Relaxed structures: Ba2Pt2Pd2P3

In Ba2Pt2Pd2P3, every P atom was replaced by As or Sb. Each began in the structure of Ba2Pt2Pd2P3, and the atoms and the lattice relaxed within its symmetry.

Ba2Pt2Pd2P3 (I-4m2), relaxed in rev-vdW-DF2 (VASP):
{"group": "I-4m2", "cell": {"a": 4.315, "c": 19.558}, "sites": [["Ba", "4e", 0, 0, 0.1292], ["P", "2c", 0, 0.5, 0.25], ["P", "4e", 0, 0, 0.4303], ["Pd", "4f", 0, 0.5, 0.0005], ["Pt", "4e", 0, 0, 0.305]]}

Ba2Pt2Pd2P3 (I-4m2), relaxed in r2SCAN+D3(BJ)-ATM (our DFT code):
{"group": "I-4m2", "cell": {"a": 4.312, "c": 19.459}, "sites": [["Ba", "4e", 0, 0, 0.1293], ["P", "2c", 0, 0.5, 0.25], ["P", "4e", 0, 0, 0.4304], ["Pd", "4f", 0, 0.5, 0.0005], ["Pt", "4e", 0, 0, 0.3051]]}

Ba2Pt2Pd2P3 (I-4m2), relaxed in OFR2 (VASP):
{"group": "I-4m2", "cell": {"a": 4.291, "c": 19.487}, "sites": [["Ba", "4e", 0, 0, 0.1295], ["P", "2c", 0, 0.5, 0.25], ["P", "4e", 0, 0, 0.4302], ["Pd", "4f", 0, 0.5, 0.0004], ["Pt", "4e", 0, 0, 0.3052]]}

Ba2Pt2Pd2As3 (I-4m2), relaxed in PBEsol (our DFT code):
{"group": "I-4m2", "cell": {"a": 4.371, "c": 20.19}, "sites": [["As", "2d", 0, 0.5, 0.75], ["As", "4e", 0, 0, 0.0698], ["Ba", "4e", 0, 0, 0.3703], ["Pd", "4f", 0, 0.5, 0.5003], ["Pt", "4e", 0, 0, 0.1935]]}

Ba2Pt2Pd2As3 (I-4m2), relaxed in r2SCAN+D3(BJ)-ATM (our DFT code):
{"group": "I-4m2", "cell": {"a": 4.407, "c": 20.253}, "sites": [["As", "2d", 0, 0.5, 0.75], ["As", "4e", 0, 0, 0.07], ["Ba", "4e", 0, 0, 0.3703], ["Pd", "4f", 0, 0.5, 0.5004], ["Pt", "4e", 0, 0, 0.1938]]}

Ba2Pt2Pd2As3 (I-4m2), relaxed in OFR2 (VASP):
{"group": "I-4m2", "cell": {"a": 4.383, "c": 20.262}, "sites": [["As", "2c", 0, 0.5, 0.25], ["As", "4e", 0, 0, 0.43], ["Ba", "4e", 0, 0, 0.1298], ["Pd", "4f", 0, 0.5, 0.0003], ["Pt", "4e", 0, 0, 0.3066]]}

Ba2Pt2Pd2As3 (I-4m2), relaxed in HSE06 (our DFT code):
{"group": "I-4m2", "cell": {"a": 4.437, "c": 20.093}, "sites": [["As", "2c", 0, 0.5, 0.25], ["As", "4e", 0, 0, 0.4304], ["Ba", "4e", 0, 0, 0.1298], ["Pd", "4f", 0, 0.5, 0.0007], ["Pt", "4e", 0, 0, 0.3053]]}

Ba2Pt2Pd2As3 (I-4m2), relaxed in HSE12s (our DFT code):
{"group": "I-4m2", "cell": {"a": 4.436, "c": 20.068}, "sites": [["As", "2c", 0, 0.5, 0.25], ["As", "4e", 0, 0, 0.4307], ["Ba", "4e", 0, 0, 0.1299], ["Pd", "4f", 0, 0.5, 0.0006], ["Pt", "4e", 0, 0, 0.3052]]}

Ba2Pt2Pd2Sb3 (I-4m2), relaxed in PBEsol (our DFT code):
{"group": "I-4m2", "cell": {"a": 4.529, "c": 21.765}, "sites": [["Ba", "4e", 0, 0, 0.1308], ["Pd", "4f", 0, 0.5, 0.0002], ["Pt", "4e", 0, 0, 0.31], ["Sb", "2c", 0, 0.5, 0.25], ["Sb", "4e", 0, 0, 0.4304]]}

Ba2Pt2Pd2Sb3 (I-4m2), relaxed in rev-vdW-DF2 (VASP):
{"group": "I-4m2", "cell": {"a": 4.569, "c": 21.974}, "sites": [["Ba", "4e", 0, 0, 0.3694], ["Pd", "4f", 0, 0.5, 0.5002], ["Pt", "4e", 0, 0, 0.1901], ["Sb", "2d", 0, 0.5, 0.75], ["Sb", "4e", 0, 0, 0.0697]]}

Ba2Pt2Pd2Sb3 (I-4m2), relaxed in r2SCAN+D3(BJ)-ATM (our DFT code):
{"group": "I-4m2", "cell": {"a": 4.569, "c": 21.807}, "sites": [["Ba", "4e", 0, 0, 0.3691], ["Pd", "4f", 0, 0.5, 0.5002], ["Pt", "4e", 0, 0, 0.1905], ["Sb", "2d", 0, 0.5, 0.75], ["Sb", "4e", 0, 0, 0.0696]]}

Ba2Pt2Pd2Sb3 (I-4m2), relaxed in OFR2 (VASP):
{"group": "I-4m2", "cell": {"a": 4.542, "c": 21.786}, "sites": [["Ba", "4e", 0, 0, 0.131], ["Pd", "4f", 0, 0.5, 0.0002], ["Pt", "4e", 0, 0, 0.3098], ["Sb", "2c", 0, 0.5, 0.25], ["Sb", "4e", 0, 0, 0.4303]]}

Ba2Pt2Pd2Sb3 (I-4m2), relaxed in HSE06 (our DFT code):
{"group": "I-4m2", "cell": {"a": 4.603, "c": 21.662}, "sites": [["Ba", "4e", 0, 0, 0.1309], ["Pd", "4f", 0, 0.5, 0.0003], ["Pt", "4e", 0, 0, 0.3088], ["Sb", "2c", 0, 0.5, 0.25], ["Sb", "4e", 0, 0, 0.4306]]}

Ba2Pt2Pd2Sb3 (I-4m2), relaxed in HSE12s (our DFT code):
{"group": "I-4m2", "cell": {"a": 4.605, "c": 21.612}, "sites": [["Ba", "4e", 0, 0, 0.369], ["Pd", "4f", 0, 0.5, 0.5002], ["Pt", "4e", 0, 0, 0.1913], ["Sb", "2d", 0, 0.5, 0.75], ["Sb", "4e", 0, 0, 0.0693]]}

Ba2Pt2Pd2As3 (I-4m2), held on the lattice of Ba2Pt2Pd2P3, relaxed in r2SCAN (our DFT code):
{"group": "I-4m2", "cell": {"a": 4.33, "c": 19.524}, "sites": [["As", "2c", 0, 0.5, 0.25], ["As", "4e", 0, 0, 0.4291], ["Ba", "4e", 0, 0, 0.1291], ["Pd", "4f", 0, 0.5, 0.0004], ["Pt", "4e", 0, 0, 0.3044]]}

Ba2Pt2Pd2As3 (I-4m2), held on the lattice of Ba2Pt2Pd2P3, relaxed in PBEsol (our DFT code):
{"group": "I-4m2", "cell": {"a": 4.274, "c": 19.374}, "sites": [["As", "2c", 0, 0.5, 0.25], ["As", "4e", 0, 0, 0.429], ["Ba", "4e", 0, 0, 0.1291], ["Pd", "4f", 0, 0.5, 0.0003], ["Pt", "4e", 0, 0, 0.3045]]}

Ba2Pt2Pd2As3 (I-4m2), held on the lattice of Ba2Pt2Pd2P3, relaxed in r2SCAN+D3(BJ)-ATM (our DFT code):
{"group": "I-4m2", "cell": {"a": 4.313, "c": 19.456}, "sites": [["As", "2c", 0, 0.5, 0.25], ["As", "4e", 0, 0, 0.429], ["Ba", "4e", 0, 0, 0.1291], ["Pd", "4f", 0, 0.5, 0.0004], ["Pt", "4e", 0, 0, 0.3044]]}

Ba2Pt2Pd2As3 (I-4m2), held on the lattice of Ba2Pt2Pd2P3, relaxed in OFR2 (VASP):
{"group": "I-4m2", "cell": {"a": 4.291, "c": 19.483}, "sites": [["As", "2c", 0, 0.5, 0.25], ["As", "4e", 0, 0, 0.429], ["Ba", "4e", 0, 0, 0.1293], ["Pd", "4f", 0, 0.5, 0.0004], ["Pt", "4e", 0, 0, 0.3048]]}

Ba2Pt2Pd2As3 (I-4m2), held on the lattice of Ba2Pt2Pd2P3, relaxed in HSE06 (our DFT code):
{"group": "I-4m2", "cell": {"a": 4.327, "c": 19.371}, "sites": [["As", "2c", 0, 0.5, 0.25], ["As", "4e", 0, 0, 0.4294], ["Ba", "4e", 0, 0, 0.129], ["Pd", "4f", 0, 0.5, 0.0004], ["Pt", "4e", 0, 0, 0.3039]]}

Ba2Pt2Pd2As3 (I-4m2), held on the lattice of Ba2Pt2Pd2P3, relaxed in HSE12s (our DFT code):
{"group": "I-4m2", "cell": {"a": 4.325, "c": 19.355}, "sites": [["As", "2c", 0, 0.5, 0.25], ["As", "4e", 0, 0, 0.4296], ["Ba", "4e", 0, 0, 0.1291], ["Pd", "4f", 0, 0.5, 0.0004], ["Pt", "4e", 0, 0, 0.3039]]}
